Relaxed point defects in IrBi23O36 (P1)

Each is one defect in a periodic cell, named by the atoms that it adds and removes. Nearby atoms may have rearranged, and its site needn't be the most stable one. Unless it was free, the lattice is the bulk crystal's, which may come from another functional.

Bi in place of one O atom (Bi24IrO35, charge -1), loosely relaxed in r2SCAN:
60
Lattice="-10.0241 0.0066 0.041 -4.8798 -0.3128 -9.7302 -4.9203 -9.9661 0.0141" pbc="T T T"
Bi -15.85 -7.394 -9.658
O -6.613 -2.953 -9.51
O -13.819 -1.393 -9.472
O -13.415 -7.619 -9.322
O -16.033 -9.615 -8.985
Bi -5.717 -0.773 -8.965
O -13.491 -4.335 -8.818
Bi -12.311 -2.581 -8.369
Bi -14.082 -10.032 -8.279
O -8.695 -4.851 -8.156
Bi -9.133 -7.111 -8.122
O -9.643 -2.191 -8.058
Bi -12.403 -6.148 -7.944
Bi -15.534 -4.483 -7.474
O -9.542 -9.299 -7.203
O -17.219 -7.492 -7.155
O -14.22 -6.083 -6.786
O -11.493 -4.246 -6.661
Bi -17.198 -9.693 -6.599
Bi -7.042 -1.365 -6.311
O -14.97 -9.604 -6.187
O -12.178 -7.76 -6.17
Bi -9.304 -4.031 -6.232
O -14.504 -3.168 -6.159
O -9.193 -6.178 -5.693
O -6.82 -4.407 -5.635
Bi -10.58 -9.021 -5.283
Bi -13.988 -7.601 -5.022
Bi -7.227 -6.603 -4.912
O -12.099 -1.559 -4.921
Bi -12.662 -3.687 -4.763
O -7.769 -8.829 -4.749
Ir -5.917 -2.839 -4.6
Bi -9.267 -1.141 -4.335
O -10.506 -4.049 -3.905
O -13.125 -9.308 -3.743
O -12.967 -6.072 -3.719
O -5.005 -1.157 -3.601
Bi -10.542 -6.254 -3.376
O -7.469 -2.323 -3.306
Bi -2.805 -0.642 -3.129
O -8.268 -6.131 -2.98
O -5.669 -4.382 -3.035
O -5.096 -7.439 -2.615
O -2.615 -2.817 -2.472
O -10.539 -0.568 -2.253
Bi -4.17 -5.582 -1.987
Bi -7.463 -4.097 -1.865
O -10.641 -8.119 -1.797
Bi -6.064 -0.477 -1.746
Bi -10.684 -3.128 -1.642
Bi -13.994 -9.019 -1.515
O -11.009 -5.303 -1.454
Bi -7.23 -7.595 -1.339
O -4.124 -0.686 -0.785
O -6.351 -5.738 -0.725
O -6.41 -2.613 -0.514
O -13.175 -7.099 -0.237
O -5.56 -8.346 -0.075
Bi -3.945 -2.911 -0.06

Bi in place of one O atom (Bi24IrO35, charge -3), loosely relaxed in r2SCAN:
60
Lattice="-10.0241 0.0066 0.041 -4.8798 -0.3128 -9.7302 -4.9203 -9.9661 0.0141" pbc="T T T"
O -10.933 -9.245 -9.671
Bi -14.035 -6.781 -9.383
O -6.505 -3.085 -9.389
O -13.949 -1.075 -9.437
O -15.895 -10.047 -8.977
O -13.653 -3.934 -8.78
Bi -12.317 -2.362 -8.418
Bi -13.852 -9.906 -8.292
O -8.819 -4.955 -8.171
Bi -5.731 -0.896 -8.225
Bi -9.233 -7.106 -8.033
O -9.167 -2.229 -7.914
O -17.241 -7.623 -7.559
Bi -15.418 -4.425 -7.559
Bi -12.121 -6.037 -7.358
O -9.568 -9.419 -6.889
O -11.64 -3.816 -6.668
Bi -17.142 -9.682 -6.528
O -12.26 -8.023 -6.291
Bi -9.25 -3.931 -6.305
O -4.648 -2.816 -6.315
O -14.903 -9.683 -6.225
O -13.882 -5.537 -6.222
O -9.139 -6.211 -5.782
O -7.03 -4.013 -5.768
O -6.776 -1.005 -5.777
Bi -10.748 -9.181 -5.058
Bi -14.054 -7.653 -5.001
Bi -7.129 -6.41 -4.968
O -12.207 -1.495 -4.951
Bi -12.877 -3.576 -4.868
O -7.483 -8.634 -4.742
Ir -6.015 -2.589 -4.702
Bi -9.008 -1.186 -4.553
O -13.067 -9.322 -3.862
O -10.641 -4.069 -3.919
O -12.787 -6.374 -3.761
O -4.918 -1.063 -3.732
Bi -10.598 -6.218 -3.402
O -5.696 -4.161 -3.326
O -7.435 -2.171 -3.286
O -8.1 -6.042 -3.114
Bi -2.667 -0.616 -3.095
O -5.266 -7.18 -3.035
O -10.325 -0.973 -2.755
O -2.609 -2.699 -2.407
O -10.321 -8.441 -2.132
Bi -4.187 -5.568 -2.126
Bi -7.365 -4.092 -1.912
Bi -10.693 -3.267 -1.686
Bi -5.971 -0.582 -1.736
O -11.365 -5.363 -1.562
Bi -7.171 -7.586 -1.539
Bi -14.271 -9.283 -1.399
O -6.181 -5.707 -0.922
O -3.929 -0.727 -0.723
O -3.771 -7 -0.456
O -6.325 -2.736 -0.394
Bi -11.649 -7.845 -0.307
Bi -3.803 -2.893 -0.04

Bi in place of one O atom (Bi24IrO35, charge +2, atomic moments summing to 0.9 μB), loosely relaxed in r2SCAN:
60
Lattice="-10.0241 0.0066 0.041 -4.8798 -0.3128 -9.7302 -4.9203 -9.9661 0.0141" pbc="T T T"
Bi -15.899 -7.474 -9.636
O -13.809 -1.354 -9.543
O -6.659 -2.626 -9.416
O -13.469 -7.688 -9.224
O -15.958 -9.706 -9.082
O -13.516 -4.274 -8.762
Bi -5.486 -0.866 -8.493
Bi -13.973 -10.043 -8.368
Bi -12.227 -2.578 -8.403
Bi -9.073 -7.051 -8.217
O -8.578 -4.879 -8.245
O -9.555 -2.236 -8.046
Bi -12.414 -6.141 -7.908
Bi -15.483 -4.473 -7.453
O -17.149 -7.466 -7.336
O -9.451 -9.122 -7.13
Bi -17.061 -9.587 -6.686
O -11.518 -4.192 -6.663
O -14.183 -6.008 -6.649
O -14.886 -9.432 -6.393
Bi -9.234 -4.021 -6.403
O -4.609 -2.996 -6.193
O -12.005 -7.648 -6.113
O -9.139 -6.282 -5.766
Bi -7.062 -0.69 -5.804
O -6.945 -4.263 -5.7
Bi -10.047 -8.436 -5.207
Bi -13.881 -7.686 -5.042
O -12.042 -1.561 -4.9
O -7.727 -8.7 -4.83
Bi -7.129 -6.459 -4.831
Bi -12.682 -3.671 -4.805
Ir -6.084 -2.726 -4.654
Bi -9.619 -1.574 -4.304
O -13.076 -9.687 -4.09
O -10.533 -3.828 -3.84
O -12.952 -6.098 -3.649
O -5.034 -1.31 -3.501
O -7.669 -2.464 -3.32
Bi -10.665 -6.093 -3.211
O -5.779 -4.553 -3.154
Bi -2.89 -0.711 -3.088
O -8.261 -6.167 -2.985
O -5.203 -7.581 -2.609
O -10.499 -0.831 -2.515
O -2.618 -2.781 -2.392
Bi -4.293 -5.698 -1.991
O -10.605 -8.091 -1.871
Bi -7.471 -4.153 -1.863
Bi -6.114 -0.43 -1.735
Bi -14.105 -9.19 -1.523
Bi -10.701 -3.054 -1.44
Bi -7.367 -7.658 -1.337
O -11.118 -5.236 -1.327
O -4.144 -0.69 -0.874
O -6.366 -5.901 -0.671
O -6.355 -2.646 -0.547
O -13.251 -7.339 -0.332
O -5.782 -8.979 -0.195
Bi -3.931 -2.868 -0.164

Bi in place of one O atom (Bi24IrO35, charge +4, atomic moments summing to 0.8 μB), loosely relaxed in r2SCAN:
60
Lattice="-10.0241 0.0066 0.041 -4.8798 -0.3128 -9.7302 -4.9203 -9.9661 0.0141" pbc="T T T"
Bi -15.837 -7.369 -9.589
O -6.61 -2.753 -9.439
O -13.958 -1.357 -9.353
O -13.458 -7.68 -9.213
O -15.891 -9.696 -9.01
O -13.487 -4.363 -8.875
Bi -12.362 -2.627 -8.371
Bi -5.687 -0.85 -8.399
Bi -9.065 -7.03 -8.264
O -8.57 -4.88 -8.234
Bi -13.926 -10.02 -8.137
Bi -12.389 -6.145 -7.909
O -9.376 -2.208 -7.927
Bi -15.582 -4.618 -7.766
O -17.19 -7.521 -7.299
O -9.607 -9.164 -7.062
Bi -17.3 -9.646 -6.722
O -14.15 -5.942 -6.686
O -11.432 -4.238 -6.672
O -4.911 -2.897 -6.609
Bi -9.219 -4.02 -6.34
O -15.085 -9.594 -6.189
O -12.121 -7.845 -6.183
O -6.778 -4.607 -5.907
O -9.129 -6.281 -5.796
Bi -10.13 -8.238 -5.214
Bi -13.897 -7.571 -5.018
O -12.096 -1.516 -4.955
Bi -7.119 -6.586 -4.87
Bi -6.777 -0.8 -4.926
O -7.869 -8.788 -4.842
Ir -5.715 -3.279 -4.838
Bi -12.59 -3.749 -4.739
Bi -9.9 -1.216 -4.61
O -13.295 -9.591 -3.882
O -10.564 -3.897 -3.877
O -7.327 -2.618 -3.778
O -4.925 -1.593 -3.828
O -12.931 -6.005 -3.708
O -5.731 -4.492 -3.192
Bi -3.008 -0.704 -3.153
Bi -10.546 -6.032 -3.14
O -8.25 -6.025 -3.021
O -10.67 -0.659 -2.655
O -5.138 -7.542 -2.589
O -2.635 -2.791 -2.469
Bi -4.217 -5.696 -1.963
Bi -7.427 -4.088 -1.897
O -10.466 -8.032 -1.734
Bi -14.187 -9.222 -1.529
Bi -10.698 -2.943 -1.548
Bi -5.998 -0.237 -1.351
Bi -7.369 -7.636 -1.311
O -11.002 -5.148 -1.265
O -6.389 -5.766 -0.78
O -4.011 -0.602 -0.681
O -6.386 -2.51 -0.489
O -13.193 -7.257 -0.376
O -5.846 -8.916 -0.17
Bi -3.913 -2.852 -0.078

Bi in place of one O atom (Bi24IrO35, charge -2, atomic moments summing to 0.7 μB), loosely relaxed in r2SCAN:
60
Lattice="-10.0241 0.0066 0.041 -4.8798 -0.3128 -9.7302 -4.9203 -9.9661 0.0141" pbc="T T T"
Bi -15.852 -7.432 -9.651
O -6.599 -3.053 -9.505
O -13.382 -7.6 -9.319
O -16.098 -9.696 -9.103
Bi -5.832 -0.899 -9.002
O -13.501 -4.335 -8.825
Bi -12.399 -2.508 -8.466
Bi -14.075 -10.027 -8.331
Bi -9.139 -7.138 -8.101
O -8.729 -4.823 -8.147
O -9.659 -2.175 -8.047
Bi -12.388 -6.124 -7.927
Bi -15.532 -4.501 -7.487
O -17.185 -7.48 -7.158
O -9.474 -9.18 -7.087
O -14.206 -6.081 -6.778
O -11.503 -4.235 -6.638
Bi -17.192 -9.677 -6.547
Bi -7.033 -1.293 -6.306
Bi -9.32 -4.011 -6.233
O -14.505 -3.179 -6.176
O -14.984 -9.589 -6.065
O -12.155 -7.736 -6.145
O -9.179 -6.159 -5.682
O -6.833 -4.404 -5.656
Bi -10.548 -8.977 -5.215
Bi -13.971 -7.603 -4.991
Bi -7.21 -6.58 -4.905
O -12.12 -1.555 -4.911
Bi -12.678 -3.69 -4.773
O -7.771 -8.814 -4.713
Ir -5.918 -2.837 -4.627
Bi -9.332 -1.106 -4.338
O -10.525 -4.046 -3.892
O -13.121 -9.316 -3.731
O -12.931 -6.068 -3.687
O -5.008 -1.174 -3.629
Bi -10.53 -6.251 -3.363
O -7.46 -2.358 -3.33
O -5.647 -4.385 -3.056
Bi -2.845 -0.652 -3.108
O -8.24 -6.129 -2.974
O -5.091 -7.43 -2.605
O -2.62 -2.813 -2.455
O -10.549 -0.529 -2.367
Bi -4.166 -5.593 -1.968
Bi -7.445 -4.098 -1.89
O -10.628 -8.116 -1.812
Bi -10.669 -3.143 -1.668
Bi -6.106 -0.456 -1.723
Bi -13.998 -9.067 -1.465
O -10.967 -5.314 -1.425
Bi -7.175 -7.609 -1.306
O -4.149 -0.674 -0.785
O -6.314 -5.729 -0.722
O -6.381 -2.632 -0.517
O -13.161 -7.093 -0.229
O -5.529 -8.361 -0.02
Bi -3.977 -2.915 -0.043
O -8.938 -1.178 -0.03

Bi in place of one Ir atom (Bi24O36, charge +2), loosely relaxed in r2SCAN:
60
Lattice="-10.0241 0.0066 0.041 -4.8798 -0.3128 -9.7302 -4.9203 -9.9661 0.0141" pbc="T T T"
Bi -15.869 -7.372 -9.621
O -6.552 -2.983 -9.472
O -13.97 -1.353 -9.368
O -13.471 -7.594 -9.254
O -15.869 -9.703 -9.082
O -13.512 -4.345 -8.894
Bi -12.397 -2.576 -8.388
Bi -5.711 -0.887 -8.332
Bi -13.919 -9.994 -8.15
O -8.784 -4.926 -8.203
Bi -9.158 -7.099 -8.048
O -9.351 -2.189 -7.976
Bi -12.427 -6.144 -7.886
Bi -15.552 -4.484 -7.644
O -17.249 -7.527 -7.197
O -9.654 -9.404 -6.944
O -11.537 -4.206 -6.659
Bi -17.226 -9.704 -6.559
O -14.148 -5.861 -6.642
O -4.763 -2.756 -6.625
O -14.996 -9.506 -6.286
O -12.326 -7.936 -6.259
Bi -9.354 -3.996 -6.325
O -6.87 -4.255 -5.852
O -9.235 -6.21 -5.771
O -6.972 -1.046 -5.806
Bi -10.914 -9.182 -5.16
Bi -14.057 -7.549 -4.992
O -12.012 -1.552 -4.952
Bi -7.293 -6.601 -4.948
O -7.649 -8.776 -4.716
Bi -12.563 -3.694 -4.721
Bi -6.02 -2.676 -4.747
Bi -9.199 -1.093 -4.541
O -13.089 -9.288 -3.873
O -10.594 -4.077 -3.924
O -4.864 -1.215 -3.779
O -12.93 -6.097 -3.708
O -7.673 -2.386 -3.474
Bi -10.529 -6.261 -3.346
O -5.625 -4.197 -3.196
Bi -2.679 -0.643 -3.157
O -8.262 -6.076 -2.994
O -10.381 -0.736 -2.656
O -5.121 -7.549 -2.548
O -12.576 -2.784 -2.438
Bi -4.135 -5.738 -1.925
Bi -7.376 -4.093 -1.857
O -10.504 -8.061 -1.739
Bi -10.644 -3.136 -1.613
Bi -5.929 -0.288 -1.452
Bi -14.127 -9.221 -1.432
O -11.034 -5.319 -1.44
Bi -7.309 -7.627 -1.312
O -6.321 -5.788 -0.752
O -3.957 -0.656 -0.767
O -6.394 -2.528 -0.489
O -13.258 -7.161 -0.287
O -5.802 -8.897 -0.14
Bi -3.876 -2.864 -0.092
